Relaxed structures from a DFT study of the reaction SiH4(g) + Cl* → SiH3* + HCl(g) (exchange with a surface group; the two bonds swap partners) at a surface Si atom on Cl-covered Si(110)

They can include metastable forms and reference structures, such as a clean host or a free molecule. Learned potentials proposed many of the starting structures, and made any amorphous part.

A slab (Cl11H15Si61), relaxed in r2SCAN+rVV10 with the first 24 atoms held:
87
Lattice="11.5311 0 0 0 10.8716 0 0 0 27.5" pbc="T T F"
H 0 0.499 6
H 3.844 0.499 6
H 7.687 0.499 6
H 1.922 3.578 6
H 5.766 3.578 6
H 9.609 3.578 6
H 0 5.934 6
H 3.844 5.934 6
H 7.687 5.934 6
H 1.922 9.014 6
H 5.766 9.014 6
H 9.609 9.014 6
Si 0 1.359 7.217
Si 3.844 1.359 7.217
Si 7.687 1.359 7.217
Si 1.922 2.718 7.217
Si 5.766 2.718 7.217
Si 9.609 2.718 7.217
Si 0 6.795 7.217
Si 3.844 6.795 7.217
Si 7.687 6.795 7.217
Si 1.922 8.154 7.217
Si 5.766 8.154 7.217
Si 9.609 8.154 7.217
Si 1.921 4.076 9.14
Si 5.763 4.071 9.15
Si 9.612 4.075 9.144
Si 0.001 5.437 9.122
Si 3.844 5.429 9.114
Si 7.686 5.427 9.111
Si 1.925 9.507 9.147
Si 5.764 9.509 9.141
Si 9.609 9.508 9.144
Si 0.001 10.863 9.114
Si 3.845 10.868 9.121
Si 7.687 10.864 9.109
Si 0.004 1.357 11.014
Si 3.847 1.361 11.028
Si 7.684 1.366 11
Si 0 6.808 11.027
Si 3.847 6.791 11.017
Si 7.683 6.796 11.008
Si 1.923 2.708 11.065
Si 5.766 2.716 11.091
Si 9.612 2.708 11.073
Si 5.762 8.149 11.073
Si 1.931 8.151 11.086
Si 9.601 8.151 11.082
Si 3.848 0.004 12.934
Si 7.668 0.002 12.885
Si 0.001 5.41 12.898
Si 3.855 5.388 12.885
Si 7.683 5.404 12.879
Si 0.002 10.833 12.886
Si 1.92 4.078 12.991
Si 5.774 4.057 13.047
Si 9.611 4.083 13.002
Si 1.937 9.518 13.025
Si 5.758 9.529 12.999
Si 9.593 9.542 13.003
Si 11.527 1.341 14.737
Si 7.639 1.389 14.738
Si 3.862 6.765 14.739
Si 7.703 6.814 14.708
Si 3.894 1.408 14.792
Si 11.529 6.792 14.756
Si 1.915 2.635 14.855
Si 9.596 2.629 14.862
Si 1.938 8.058 14.891
Si 5.768 8.083 14.864
Si 9.62 8.104 14.87
Si 5.776 2.764 15.043
Cl 7.763 0.137 16.359
Cl 7.713 5.685 16.417
Cl 0.011 0.237 16.463
Cl 3.83 0.286 16.516
Cl 3.909 5.62 16.455
Cl 11.469 5.725 16.501
Cl 1.782 3.215 16.827
Cl 9.563 3.147 16.864
Cl 1.959 8.588 16.882
Cl 5.745 8.601 16.859
Cl 9.631 8.578 16.877
Si 5.676 3.073 17.425
H 4.258 3.04 17.822
H 6.352 1.869 17.954
H 6.317 4.276 17.979
